Relaxed point defects in NdZnAsO (R-3m)

Each is one defect in a periodic cell, named by the atoms that it adds and removes. Nearby atoms may have rearranged, and its site needn't be the most stable one. Unless it was free, the lattice is the bulk crystal's, which may come from another functional.

One interstitial Nd atom (As14Nd15O14Zn14, charge +3), loosely relaxed in r2SCAN:
57
Lattice="-10.124 -3.5071 0 -8.0992 7.0141 0 -2.0248 -1.169 -10.5666" pbc="T T T"
O -16.202 -0.006 -9.752
O -10.132 -3.497 -9.711
O -12.167 0.025 -9.712
O -8.103 0 -9.726
O -4.039 -0.017 -9.686
O -14.173 3.531 -9.69
O -10.14 3.511 -9.703
Nd -18.223 1.161 -9.176
Nd -14.2 1.174 -9.175
Nd -6.076 1.165 -9.172
Nd -12.145 4.672 -9.192
Nd -12.134 -2.315 -9.135
Nd -8.126 -2.323 -9.148
Nd -10.121 1.153 -9.147
As -14.169 -1.025 -7.069
As -16.337 2.273 -7.064
As -7.966 2.251 -7.074
As -10.122 -1.166 -7.032
As -6.122 -1.164 -6.975
As -12.133 2.273 -6.975
As -10.076 5.873 -6.976
Zn -4.054 0.264 -6.431
Zn -14.39 3.358 -6.429
Zn -9.873 3.389 -6.433
Zn -10.1 -3.434 -6.175
Zn -12.106 -0.047 -6.179
Zn -8.15 -0.011 -6.176
Zn -6.07 3.512 -6.178
Nd -12.151 4.677 -5.322
Zn -10.128 -1.176 -4.455
Zn -14.223 -1.112 -4.455
Zn -16.229 2.275 -4.451
Zn -8.037 2.346 -4.458
Zn -6.322 -1.045 -4.199
Zn -12.135 2.08 -4.201
Zn -9.908 5.987 -4.2
As -4.066 0.064 -3.663
As -14.213 3.483 -3.665
As -10.07 3.505 -3.665
As -9.993 -3.442 -3.563
As -12.155 -0.138 -3.569
As -8.235 0.09 -3.56
As -6.08 3.516 -3.595
Nd -8.1 -2.325 -1.456
Nd -14.186 1.154 -1.507
Nd -10.123 1.174 -1.459
Nd -6.078 1.189 -1.486
Nd -2.001 1.166 -1.457
Nd -8.068 4.67 -1.485
Nd -12.153 4.687 -1.441
O -10.123 -1.16 -0.888
O -6.059 -1.169 -0.93
O -16.186 2.333 -0.92
O -8.098 2.346 -0.908
O -4.032 2.321 -0.92
O -12.159 2.361 -0.946
O -10.123 5.823 -0.944

One interstitial Nd atom (As14Nd15O14Zn14, charge +2, atomic moments summing to 0.6 μB), relaxed in r2SCAN:
57
Lattice="-10.124 -3.5071 0 -8.0992 7.0141 0 -2.0248 -1.169 -10.5666" pbc="T T T"
O -10.13 -3.496 -9.717
O -16.197 0.002 -9.741
O -12.156 0.024 -9.709
O -8.106 0.002 -9.73
O -4.045 -0.019 -9.706
O -14.178 3.526 -9.698
O -10.139 3.51 -9.71
Nd -18.228 1.161 -9.165
Nd -14.186 1.172 -9.154
Nd -6.073 1.168 -9.173
Nd -12.145 4.674 -9.18
Nd -12.141 -2.324 -9.138
Nd -8.127 -2.319 -9.14
Nd -10.122 1.166 -9.139
As -14.162 -1.051 -7.062
As -7.975 2.241 -7.068
As -16.333 2.267 -7.066
As -10.141 -1.169 -7.026
As -6.143 -1.163 -7.008
As -12.14 2.3 -6.975
As -10.051 5.865 -7.009
Zn -4.045 0.211 -6.459
Zn -14.405 3.392 -6.435
Zn -9.86 3.42 -6.401
Zn -10.106 -3.452 -6.178
Zn -12.114 -0.02 -6.18
Zn -8.156 -0.029 -6.185
Zn -6.066 3.496 -6.19
Nd -12.149 4.678 -5.317
Zn -14.195 -1.148 -4.454
Zn -16.225 2.284 -4.455
Zn -10.142 -1.153 -4.448
Zn -8.032 2.359 -4.45
Zn -6.335 -1.082 -4.223
Zn -12.15 2.133 -4.17
Zn -9.893 5.969 -4.199
As -4.058 0.041 -3.659
As -9.994 -3.428 -3.568
As -12.159 -0.111 -3.567
As -8.226 0.095 -3.567
As -14.249 3.486 -3.629
As -10.048 3.507 -3.632
As -6.051 3.509 -3.61
Nd -8.095 -2.325 -1.469
Nd -14.183 1.16 -1.495
Nd -10.127 1.176 -1.46
Nd -6.078 1.178 -1.496
Nd -2.013 1.172 -1.479
Nd -12.151 4.683 -1.453
Nd -8.071 4.662 -1.495
O -10.126 -1.166 -0.893
O -6.058 -1.167 -0.924
O -16.194 2.333 -0.917
O -8.095 2.341 -0.905
O -4.043 2.319 -0.923
O -12.155 2.362 -0.926
O -10.118 5.831 -0.935

O in place of one As atom (As13Nd14O15Zn14, charge +1), loosely relaxed in r2SCAN:
56
Lattice="-10.124 -3.5071 0 -8.0992 7.0141 0 -2.0248 -1.169 -10.5666" pbc="T T T"
O -10.155 -3.523 -9.669
O -16.21 0.009 -9.695
O -12.147 -0.016 -9.693
O -8.107 0.01 -9.672
O -4.01 -0.012 -9.666
O -14.172 3.517 -9.686
O -10.132 3.557 -9.661
Nd -12.144 -2.323 -9.105
Nd -8.096 -2.338 -9.079
Nd -18.212 1.158 -9.112
Nd -14.172 1.165 -9.09
Nd -10.134 1.172 -9.078
Nd -6.073 1.173 -9.082
Nd -12.174 4.672 -9.119
As -10.134 -1.26 -6.973
As -14.084 -1.243 -6.971
As -5.989 -1.134 -6.98
As -16.275 2.291 -6.979
As -12.123 2.438 -6.975
As -8.164 2.402 -6.981
O -10.105 5.848 -6.98
Zn -10.39 -3.688 -6.29
Zn -3.729 -0.161 -6.29
Zn -10.127 3.87 -6.289
Zn -8.097 0.018 -6.203
Zn -12.095 0.065 -6.224
Zn -6.038 3.436 -6.232
Zn -14.231 3.532 -6.229
Zn -14.169 -1.154 -4.387
Zn -6.1 -1.171 -4.388
Zn -10.139 -1.147 -4.385
Zn -16.204 2.316 -4.39
Zn -8.09 2.338 -4.39
Zn -12.173 2.351 -4.382
Zn -10.129 5.846 -4.05
As -10.125 -3.496 -3.664
As -4.056 0.004 -3.669
As -10.121 3.52 -3.67
As -12.153 0.023 -3.59
As -8.105 0.012 -3.588
As -14.191 3.517 -3.595
As -6.072 3.507 -3.588
Nd -8.091 -2.338 -1.473
Nd -14.164 1.167 -1.484
Nd -10.12 1.174 -1.478
Nd -6.073 1.178 -1.458
Nd -2.016 1.183 -1.463
Nd -12.167 4.668 -1.47
Nd -8.078 4.674 -1.457
O -10.112 -1.166 -0.882
O -6.079 -1.174 -0.862
O -16.196 2.336 -0.885
O -12.132 2.343 -0.872
O -8.097 2.349 -0.86
O -4.031 2.315 -0.862
O -10.126 5.837 -0.892

O in place of one Nd atom (As14Nd13O15Zn14, charge -3), loosely relaxed in r2SCAN:
56
Lattice="-10.124 -3.5071 0 -8.0992 7.0141 0 -2.0248 -1.169 -10.5666" pbc="T T T"
O -12.146 -0.114 -9.774
O -14.672 3.305 -9.828
O -9.625 3.328 -9.813
O -10.118 -3.432 -9.707
O -16.221 0.032 -9.714
O -8.099 0.038 -9.719
O -4.093 0.435 -9.747
Nd -14.101 1.22 -9.176
Nd -12.177 -2.338 -9.122
Nd -8.129 -2.282 -9.124
Nd -18.177 1.233 -9.122
Nd -10.198 1.249 -9.139
Nd -6.112 1.23 -9.124
O -12.162 2.332 -8.551
As -6.051 -1.114 -7.058
As -14.142 -1.078 -6.958
As -10.145 -1.085 -6.969
As -8.096 2.404 -6.952
As -10.116 5.894 -7.039
As -16.174 2.409 -6.95
As -12.138 2.481 -6.724
Zn -8.055 0.042 -6.269
Zn -4.033 0.051 -6.315
Zn -10.15 -3.447 -6.235
Zn -16.184 0.068 -6.224
Zn -14.172 3.636 -6.207
Zn -10.087 3.629 -6.201
Zn -12.138 0.132 -6.105
Zn -6.059 -1.102 -4.475
Zn -10.108 -1.153 -4.406
Zn -14.233 -1.143 -4.397
Zn -8.112 2.347 -4.4
Zn -16.216 2.379 -4.397
Zn -10.129 5.917 -4.445
Zn -12.135 2.331 -3.775
As -10.125 -3.466 -3.582
As -8.094 0.025 -3.619
As -4.06 0.043 -3.614
As -14.176 3.571 -3.597
As -10.094 3.574 -3.592
As -6.106 3.569 -3.574
As -12.167 -0.051 -3.536
Nd -8.062 -2.283 -1.491
Nd -10.093 1.114 -1.49
Nd -14.213 1.188 -1.458
Nd -6.108 1.238 -1.485
Nd -2.035 1.142 -1.377
Nd -12.127 4.768 -1.402
Nd -8.135 4.75 -1.398
O -12.106 2.3 -0.997
O -10.13 5.865 -1.009
O -10.076 -1.217 -0.934
O -6.113 -1.036 -0.942
O -8.163 2.32 -0.931
O -4.126 2.379 -0.922
O -16.13 2.464 -0.934

O in place of one Nd atom (As14Nd13O15Zn14, charge -5), loosely relaxed in r2SCAN:
56
Lattice="-10.124 -3.5071 0 -8.0992 7.0141 0 -2.0248 -1.169 -10.5666" pbc="T T T"
O -4.159 0.534 -9.672
O -14.576 3.23 -9.734
O -9.706 3.175 -9.673
O -10.007 -3.402 -9.607
O -16.233 -0.016 -9.634
O -12.205 -0.02 -9.643
O -8.169 -0.022 -9.644
Nd -12.17 -2.471 -9.158
Nd -18.34 1.252 -9.166
Nd -8.065 -2.348 -9.071
Nd -14.226 1.107 -9.074
Nd -10.179 1.094 -9.068
Nd -6.185 1.209 -9.07
As -6.075 -1.191 -7.003
As -12.185 2.316 -6.991
As -10.184 5.821 -6.985
As -14.201 -1.18 -6.889
As -10.156 -1.214 -6.923
As -16.243 2.301 -6.911
As -8.13 2.329 -6.896
Zn -10.199 -3.558 -6.167
Zn -8.082 -0.035 -6.173
Zn -4.079 -0.021 -6.202
Zn -14.183 3.505 -6.237
Zn -10.186 3.51 -6.24
Zn -12.165 0.021 -6.147
Zn -6.103 3.49 -6.103
Zn -6.104 -1.184 -4.401
Zn -12.183 2.271 -4.378
Zn -10.186 5.833 -4.38
Zn -10.162 -1.201 -4.346
Zn -16.249 2.319 -4.332
Zn -8.168 2.315 -4.333
Zn -4.129 2.326 -4.311
As -10.174 -3.526 -3.579
As -8.137 -0.03 -3.568
As -4.097 -0.005 -3.56
As -14.208 3.484 -3.599
As -10.178 3.511 -3.584
As -12.18 -0.071 -3.524
As -6.162 3.518 -3.493
Nd -10.143 1.204 -1.454
Nd -8.243 -2.411 -1.374
Nd -14.156 1.077 -1.435
Nd -6.146 1.161 -1.435
Nd -12.264 4.627 -1.407
Nd -1.903 0.976 -1.209
Nd -8.19 4.913 -1.208
O -10.354 5.715 -1.021
O -6.125 -1.116 -0.882
O -10.062 -0.989 -0.921
O -12.17 2.239 -0.878
O -8.164 2.237 -0.857
O -15.976 2.315 -0.92
O -4.205 2.31 -0.852
O -10.082 -3.484 -0.158

O in place of one Zn atom (As14Nd14O15Zn13, charge -2), loosely relaxed in r2SCAN:
56
Lattice="-10.124 -3.5071 0 -8.0992 7.0141 0 -2.0248 -1.169 -10.5666" pbc="T T T"
O -10.114 -3.43 -9.75
O -12.146 0.118 -9.761
O -8.081 0.037 -9.711
O -16.212 0.052 -9.702
O -4.079 0.142 -9.727
O -10.133 3.538 -9.732
O -14.18 3.56 -9.711
Nd -12.156 -2.254 -9.184
Nd -10.109 1.205 -9.151
Nd -8.104 -2.292 -9.135
Nd -14.18 1.225 -9.125
Nd -6.086 1.232 -9.12
Nd -18.245 1.254 -9.145
Nd -12.141 4.796 -9.106
As -2.026 -0.99 -7.203
As -14.176 -1.12 -6.996
As -10.133 -1.137 -7.007
As -6.058 -1.087 -6.992
As -16.217 2.412 -7.006
As -12.139 2.411 -7.042
As -8.125 2.411 -7.005
Zn -10.13 3.808 -6.458
Zn -8.121 0.043 -6.23
Zn -16.187 0.083 -6.239
Zn -12.144 0.057 -6.239
Zn -14.178 3.582 -6.241
Zn -10.206 -3.506 -6.129
Zn -3.956 0.015 -6.115
Zn -12.249 2.224 -4.453
Zn -7.941 2.219 -4.41
Zn -10.131 -1.231 -4.336
Zn -5.999 -1.149 -4.336
Zn -4.084 2.255 -4.328
Zn -16.233 2.423 -4.34
As -10.086 3.204 -4.073
As -10.208 -3.564 -3.622
As -8.071 -0.064 -3.622
As -3.957 -0.064 -3.609
As -12.182 -0.045 -3.618
As -14.134 3.51 -3.616
As -6.068 3.546 -3.619
O -10.131 3.72 -2.25
Nd -10.119 1.343 -1.58
Nd -8.108 -2.299 -1.531
Nd -14.187 1.202 -1.488
Nd -6.038 1.176 -1.527
Nd -2.012 1.229 -1.522
Nd -12.084 4.726 -1.484
Nd -8.159 4.717 -1.504
O -10.107 -1.108 -0.931
O -6.085 -1.121 -0.901
O -12.218 2.345 -0.894
O -8.019 2.336 -0.915
O -16.169 2.399 -0.901
O -4.06 2.383 -0.906
O -10.112 6.01 -0.816

As in place of one O atom (As15Nd14O13Zn14, charge -1), relaxed in r2SCAN:
56
Lattice="-10.124 -3.5071 0 -8.0992 7.0141 0 -2.0248 -1.169 -10.5666" pbc="T T T"
O -10.174 -3.501 -9.692
O -16.196 0.001 -9.686
O -12.125 0.04 -9.69
O -8.074 -0.027 -9.696
O -4.054 0.207 -9.654
O -14.389 3.397 -9.662
O -9.91 3.405 -9.66
Nd -8.142 -2.36 -9.095
Nd -12.151 -2.301 -9.083
Nd -18.199 1.18 -9.083
Nd -14.176 1.153 -9.093
Nd -10.088 1.16 -9.094
Nd -6.09 1.184 -9.088
Nd -12.126 4.711 -8.835
As -14.165 -1.177 -6.988
As -10.117 -1.158 -6.995
As -6.096 -1.172 -6.996
As -16.2 2.33 -6.984
As -12.131 2.322 -7.009
As -8.08 2.33 -6.983
As -10.092 5.858 -6.957
Zn -10.103 -3.479 -6.164
Zn -12.145 0.002 -6.23
Zn -8.103 0.015 -6.192
Zn -4.043 -0.003 -6.173
Zn -14.17 3.494 -6.233
Zn -10.097 3.513 -6.172
Zn -6.053 3.506 -6.225
Zn -14.147 -1.195 -4.407
Zn -10.12 -1.173 -4.395
Zn -6.101 -1.163 -4.39
Zn -16.26 2.316 -4.402
Zn -8.095 2.325 -4.397
Zn -12.154 2.375 -4.398
Zn -10.139 5.837 -4.204
As -12.138 0.049 -3.654
As -14.233 3.495 -3.659
As -10.134 -3.486 -3.606
As -8.109 0.006 -3.598
As -4.08 0.001 -3.625
As -10.115 3.488 -3.624
As -6.032 3.482 -3.639
Nd -8.172 -2.333 -1.475
Nd -12.147 -2.032 -1.471
Nd -6.033 1.109 -1.476
Nd -14.168 1.168 -1.486
Nd -10.081 1.233 -1.472
Nd -12.417 4.514 -1.479
Nd -7.813 4.529 -1.477
As -10.12 5.833 -0.968
O -6.187 -1.184 -0.892
O -10.084 -1.066 -0.882
O -12.164 2.242 -0.891
O -8.025 2.25 -0.888
O -16.092 2.372 -0.884
O -4.109 2.402 -0.887

As in place of one Nd atom (As15Nd13O14Zn14, charge -2), loosely relaxed in r2SCAN:
56
Lattice="-10.124 -3.5071 0 -8.0992 7.0141 0 -2.0248 -1.169 -10.5666" pbc="T T T"
O -14.546 3.271 -9.757
O -10.058 -3.469 -9.678
O -16.226 0.009 -9.678
O -12.145 -0.027 -9.683
O -8.155 0.021 -9.676
O -4.128 0.376 -9.732
O -10.092 3.424 -9.69
As -11.28 4.998 -9.511
Nd -12.162 -2.411 -9.11
Nd -8.077 -2.333 -9.086
Nd -14.194 1.143 -9.086
Nd -10.178 1.139 -9.078
Nd -18.243 1.245 -9.109
Nd -6.136 1.191 -9.091
As -6.083 -1.168 -6.993
As -12.161 2.329 -6.986
As -8.132 2.349 -6.956
As -10.152 5.818 -6.96
As -14.176 -1.187 -6.927
As -10.145 -1.179 -6.945
As -16.208 2.324 -6.932
Zn -14.147 3.532 -6.293
Zn -10.146 -3.521 -6.213
Zn -12.16 0.038 -6.176
Zn -8.077 -0.012 -6.203
Zn -4.072 -0.023 -6.226
Zn -10.171 3.5 -6.196
Zn -6.08 3.492 -6.189
Zn -10.14 -1.17 -4.37
Zn -6.103 -1.172 -4.409
Zn -16.2 2.346 -4.361
Zn -12.178 2.292 -4.404
Zn -8.134 2.337 -4.36
Zn -4.051 2.302 -4.345
Zn -10.152 5.825 -4.334
As -10.14 -3.504 -3.569
As -8.119 0.005 -3.567
As -4.064 -0.019 -3.555
As -14.168 3.511 -3.578
As -10.152 3.5 -3.558
As -6.087 3.51 -3.574
As -12.158 -0.029 -3.532
Nd -8.087 -2.337 -1.463
Nd -14.162 1.162 -1.462
Nd -10.114 1.16 -1.463
Nd -6.094 1.172 -1.461
Nd -8.077 4.681 -1.507
Nd -2.009 1.189 -1.406
Nd -12.174 4.654 -1.391
O -10.07 -1.159 -0.905
O -6.096 -1.119 -0.897
O -16.167 2.332 -0.89
O -12.124 2.259 -0.889
O -8.116 2.343 -0.87
O -4.127 2.351 -0.894
O -10.102 5.809 -0.868

As in place of one Nd atom (As15Nd13O14Zn14, charge -4), loosely relaxed in r2SCAN:
56
Lattice="-10.124 -3.5071 0 -8.0992 7.0141 0 -2.0248 -1.169 -10.5666" pbc="T T T"
O -8.556 2.608 -10.137
O -14.328 -2.413 -9.816
O -14.54 3.264 -9.757
O -10.092 -3.451 -9.676
O -12.131 -0.011 -9.663
O -16.161 0.139 -9.655
O -8.25 -0.124 -9.649
As -11.258 4.941 -9.591
Nd -6.373 1.363 -9.159
Nd -12.212 -2.359 -9.077
Nd -8.109 -2.386 -9.087
Nd -14.156 1.131 -9.09
Nd -18.248 1.185 -9.145
Nd -10.116 1.206 -9.097
As -6.098 -1.123 -7.051
As -12.165 2.325 -6.968
As -10.191 5.827 -7.021
As -14.22 -1.156 -6.872
As -10.179 -1.151 -6.918
As -16.229 2.343 -6.92
As -8.174 2.386 -6.87
Zn -14.151 3.569 -6.307
Zn -10.185 -3.515 -6.199
Zn -8.091 -0.009 -6.192
Zn -4.09 -0.006 -6.229
Zn -6.108 3.534 -6.152
Zn -10.219 3.551 -6.165
Zn -12.201 0.045 -6.112
Zn -6.116 -1.179 -4.448
Zn -12.184 2.242 -4.381
Zn -10.179 -1.195 -4.331
Zn -8.153 2.33 -4.33
Zn -4.1 2.299 -4.331
Zn -16.231 2.35 -4.345
Zn -10.187 5.812 -4.28
As -10.176 -3.529 -3.556
As -8.14 -0.01 -3.576
As -4.107 -0.024 -3.554
As -14.175 3.496 -3.613
As -10.174 3.479 -3.553
As -12.205 -0.08 -3.472
As -6.121 3.515 -3.541
Nd -8.088 -2.294 -1.457
Nd -14.23 1.139 -1.413
Nd -10.2 1.117 -1.443
Nd -6.186 1.213 -1.414
Nd -12.179 4.643 -1.398
Nd -7.985 4.65 -1.324
Nd -2.025 1.153 -1.21
O -16.098 2.489 -0.959
O -10.129 5.745 -0.994
O -10.061 -1.181 -0.896
O -6.094 -1.122 -0.911
O -12.157 2.265 -0.903
O -8.285 2.285 -0.906
O -4.219 2.279 -0.928

As in place of one Nd atom (As15Nd13O14Zn14, charge -6), loosely relaxed in r2SCAN:
56
Lattice="-10.124 -3.5071 0 -8.0992 7.0141 0 -2.0248 -1.169 -10.5666" pbc="T T T"
O -14.196 -1.391 -10.421
O -14.62 3.123 -9.693
O -9.722 3.227 -9.745
O -10.104 -3.501 -9.633
O -8.12 -0.058 -9.65
O -12.012 0.019 -9.616
O -16.346 0.069 -9.598
As -4.09 -1.096 -9.432
Nd -12.251 -2.349 -9.173
Nd -6.017 1.176 -9.169
Nd -14.187 0.923 -9.136
Nd -10.061 1.125 -9.073
Nd -18.3 1.19 -9.061
Nd -8.058 -2.405 -9.048
Zn -4.058 -0.237 -7.127
As -12.152 2.322 -7.052
As -14.186 -1.266 -6.865
As -10.161 -1.234 -6.918
As -16.172 2.273 -6.868
As -8.065 2.282 -6.937
As -6.224 -1.204 -6.798
As -9.999 5.818 -6.772
Zn -12.167 0.016 -6.226
Zn -14.125 3.476 -6.23
Zn -10.127 3.462 -6.244
Zn -8.179 -0.007 -6.083
Zn -6.068 3.456 -6.124
Zn -10.056 -3.532 -6.039
Zn -12.137 2.262 -4.458
Zn -10.149 -1.236 -4.32
Zn -6.062 -1.171 -4.323
Zn -4.074 2.172 -4.341
Zn -16.177 2.327 -4.285
Zn -8.103 2.297 -4.331
Zn -10.168 5.813 -4.265
As -12.186 -0.056 -3.593
As -10.139 3.412 -3.596
As -10.107 -3.53 -3.461
As -8.151 -0.032 -3.5
As -14.111 3.456 -3.537
As -6.063 3.477 -3.535
As -4.07 -0.052 -3.443
Nd -8.02 -2.408 -1.422
Nd -10.214 1.038 -1.365
Nd -6.133 1.098 -1.438
Nd -2.042 1.233 -1.429
Nd -8.089 4.626 -1.388
Nd -14.062 1.079 -1.342
Nd -12.085 4.684 -1.318
O -10.059 5.635 -1.244
O -9.943 -1.273 -0.928
O -8.155 2.224 -0.884
O -16.133 2.347 -0.873
O -12.097 2.341 -0.929
O -4.271 2.307 -0.925
O -6.095 -1.169 -0.841

Nd in place of one O atom (As14Nd15O13Zn14, charge +1, atomic moments summing to 1.3 μB), loosely relaxed in r2SCAN:
56
Lattice="-10.124 -3.5071 0 -8.0992 7.0141 0 -2.0248 -1.169 -10.5666" pbc="T T T"
O -4.052 -0.229 -9.887
O -10.302 3.632 -9.869
O -14.038 3.632 -9.825
O -10.176 -3.532 -9.672
O -16.194 -0.002 -9.661
O -8.067 -0.047 -9.653
O -12.136 0.073 -9.65
Nd -12.139 -2.343 -9.113
Nd -8.092 -2.349 -9.108
Nd -6.085 1.132 -9.116
Nd -18.243 1.171 -9.134
Nd -14.149 1.174 -9.109
Nd -10.134 1.187 -9.111
Nd -12.165 4.686 -8.695
As -14.154 -1.231 -7.047
As -10.105 -1.198 -6.997
As -16.219 2.317 -7.043
As -8.128 2.34 -7.024
As -10.077 5.873 -6.966
As -6.1 -1.136 -6.904
As -12.127 2.321 -6.942
Zn -12.134 -0.028 -6.28
Zn -14.207 3.489 -6.261
Zn -6.047 3.469 -6.344
Zn -10.078 -3.487 -6.154
Zn -8.141 0.034 -6.165
Zn -4.033 -0.01 -6.127
Zn -10.091 3.533 -6.136
Zn -10.121 5.867 -4.473
Zn -14.055 -1.232 -4.424
Zn -16.325 2.249 -4.443
Zn -8.132 2.332 -4.389
Zn -12.181 2.484 -4.371
Zn -10.122 -1.186 -4.35
Zn -6.091 -1.117 -4.318
As -12.122 0.147 -3.764
As -5.979 3.398 -3.772
As -14.349 3.496 -3.721
As -8.127 0.028 -3.587
As -10.195 -3.534 -3.481
As -3.971 -0.027 -3.473
As -10.114 3.606 -3.523
Nd -12.134 -1.716 -1.582
Nd -12.622 4.396 -1.611
Nd -7.613 4.368 -1.613
Nd -8.218 -2.342 -1.459
Nd -6.012 1.06 -1.451
Nd -14.161 1.157 -1.485
Nd -10.085 1.315 -1.456
Nd -10.111 5.832 -1.315
O -6.233 -1.225 -0.865
O -12.18 2.219 -0.864
O -7.966 2.186 -0.853
O -16.073 2.334 -0.888
O -4.159 2.415 -0.871
O -10.039 -1.001 -0.845

Nd in place of one O atom (As14Nd15O13Zn14, charge +3, atomic moments summing to 1.3 μB), loosely relaxed in r2SCAN:
56
Lattice="-10.124 -3.5071 0 -8.0992 7.0141 0 -2.0248 -1.169 -10.5666" pbc="T T T"
O -10.396 3.707 -9.978
O -4.047 -0.27 -9.908
O -13.939 3.687 -9.936
O -10.181 -3.523 -9.673
O -8.08 -0.054 -9.655
O -16.19 0.003 -9.655
O -12.132 0.071 -9.658
Nd -12.139 -2.344 -9.101
Nd -8.089 -2.345 -9.115
Nd -6.106 1.143 -9.096
Nd -18.25 1.184 -9.144
Nd -14.143 1.176 -9.12
Nd -10.137 1.178 -9.106
Nd -12.172 4.731 -8.617
As -14.155 -1.235 -7.032
As -10.107 -1.197 -6.981
As -16.223 2.316 -7.037
As -8.137 2.351 -7.017
As -6.121 -1.126 -6.866
As -12.129 2.312 -6.942
As -10.068 5.882 -6.919
Zn -6.05 3.468 -6.362
Zn -12.134 -0.032 -6.28
Zn -14.214 3.486 -6.281
Zn -10.068 -3.48 -6.168
Zn -8.163 0.051 -6.155
Zn -10.098 3.531 -6.161
Zn -4.04 -0.011 -6.124
Zn -16.326 2.243 -4.461
Zn -14.031 -1.241 -4.436
Zn -8.125 2.328 -4.396
Zn -12.172 2.465 -4.404
Zn -10.123 5.855 -4.446
Zn -10.111 -1.187 -4.348
Zn -6.096 -1.119 -4.309
As -5.95 3.379 -3.782
As -12.111 0.14 -3.734
As -14.35 3.474 -3.728
As -8.123 0.025 -3.572
As -10.116 3.598 -3.482
As -10.2 -3.546 -3.434
As -3.969 -0.043 -3.425
Nd -7.574 4.349 -1.69
Nd -12.652 4.374 -1.68
Nd -12.153 -1.733 -1.591
Nd -8.22 -2.328 -1.457
Nd -14.167 1.159 -1.466
Nd -10.059 1.279 -1.461
Nd -6.018 1.055 -1.448
Nd -10.083 5.804 -1.2
O -6.216 -1.241 -0.871
O -12.184 2.244 -0.878
O -7.968 2.235 -0.857
O -16.079 2.329 -0.896
O -4.139 2.422 -0.856
O -10.082 -1.001 -0.843

Nd in place of one O atom (As14Nd15O13Zn14, charge +5), loosely relaxed in r2SCAN:
56
Lattice="-10.124 -3.5071 0 -8.0992 7.0141 0 -2.0248 -1.169 -10.5666" pbc="T T T"
O -4.05 -0.491 -10.002
O -13.783 3.749 -10
O -10.451 3.688 -9.984
O -10.189 -3.512 -9.694
O -16.193 -0.011 -9.669
O -8.088 -0.029 -9.682
O -12.124 0.065 -9.68
Nd -18.252 1.184 -9.155
Nd -12.135 -2.341 -9.124
Nd -8.122 -2.311 -9.123
Nd -6.11 1.138 -9.128
Nd -14.142 1.151 -9.13
Nd -10.135 1.203 -9.14
Nd -12.182 4.756 -8.245
As -14.173 -1.24 -7.06
As -16.225 2.324 -7.087
As -10.119 -1.181 -7.012
As -8.147 2.366 -7.032
As -12.128 2.28 -6.891
As -10.041 5.905 -6.852
As -6.167 -1.096 -6.821
Zn -16.187 -0.027 -6.421
Zn -12.156 -0.071 -6.302
Zn -14.25 3.469 -6.268
Zn -10.039 -3.45 -6.178
Zn -4.043 0.022 -6.066
Zn -8.211 0.085 -6.148
Zn -10.074 3.535 -6.117
Zn -14.036 -1.231 -4.474
Zn -16.306 2.239 -4.525
Zn -10.098 -1.183 -4.402
Zn -8.109 2.317 -4.42
Zn -12.161 2.465 -4.382
Zn -6.136 -1.118 -4.286
Zn -10.108 5.852 -4.329
As -5.947 3.39 -3.793
As -12.108 0.136 -3.712
As -14.344 3.462 -3.723
As -8.145 0.032 -3.558
As -10.159 -3.537 -3.47
As -3.986 -0.036 -3.442
As -10.108 3.595 -3.437
Nd -7.581 4.397 -1.851
Nd -12.148 -1.838 -1.774
Nd -12.632 4.422 -1.79
Nd -8.222 -2.321 -1.476
Nd -6.031 1.07 -1.469
Nd -14.154 1.158 -1.46
Nd -10.053 1.265 -1.471
O -6.176 -1.258 -0.876
O -10.166 -1.044 -0.872
O -16.12 2.303 -0.909
O -12.197 2.313 -0.889
O -7.968 2.317 -0.899
O -4.051 2.388 -0.893
Nd -10.063 5.756 -0.644

Nd in place of one O atom (As14Nd15O13Zn14, charge -1), relaxed in r2SCAN:
56
Lattice="-10.124 -3.5071 0 -8.0992 7.0141 0 -2.0248 -1.169 -10.5666" pbc="T T T"
O -10.175 -3.496 -9.653
O -16.184 -0.01 -9.638
O -8.071 -0.033 -9.642
O -12.127 0.057 -9.649
O -4.058 0.147 -9.603
O -9.989 3.434 -9.603
O -14.313 3.452 -9.592
Nd -12.179 4.674 -9.272
Nd -12.147 -2.279 -9.079
Nd -8.136 -2.346 -9.055
Nd -18.18 1.167 -9.073
Nd -14.161 1.152 -9.056
Nd -10.108 1.153 -9.06
Nd -6.103 1.161 -9.05
As -10.162 5.82 -7.229
As -6.079 -1.201 -7.001
As -16.198 2.314 -6.95
As -12.161 2.348 -7.007
As -14.16 -1.162 -6.938
As -10.124 -1.16 -6.949
As -8.079 2.321 -6.945
Zn -10.144 -3.516 -6.303
Zn -4.068 -0.008 -6.304
Zn -10.123 3.493 -6.308
Zn -12.137 0.04 -6.192
Zn -8.073 -0.014 -6.164
Zn -14.175 3.509 -6.199
Zn -6.066 3.497 -6.165
Zn -10.135 5.839 -4.887
Zn -6.12 -1.183 -4.38
Zn -16.204 2.29 -4.361
Zn -12.189 2.372 -4.386
Zn -14.131 -1.136 -4.347
Zn -10.127 -1.124 -4.344
Zn -8.065 2.303 -4.342
As -10.121 -3.489 -3.713
As -4.076 0.011 -3.718
As -10.112 3.489 -3.728
As -8.101 -0.002 -3.55
As -12.128 0.063 -3.579
As -14.223 3.509 -3.594
As -6.046 3.475 -3.561
Nd -10.126 5.836 -2.209
Nd -8.238 -2.355 -1.43
Nd -12.148 -2.036 -1.361
Nd -5.983 1.067 -1.432
Nd -14.16 1.169 -1.446
Nd -10.07 1.313 -1.45
Nd -12.43 4.528 -1.359
Nd -7.833 4.519 -1.358
O -6.233 -1.225 -0.835
O -10.096 -1 -0.846
O -12.183 2.232 -0.833
O -7.963 2.224 -0.834
O -16.072 2.347 -0.842
O -4.113 2.428 -0.836
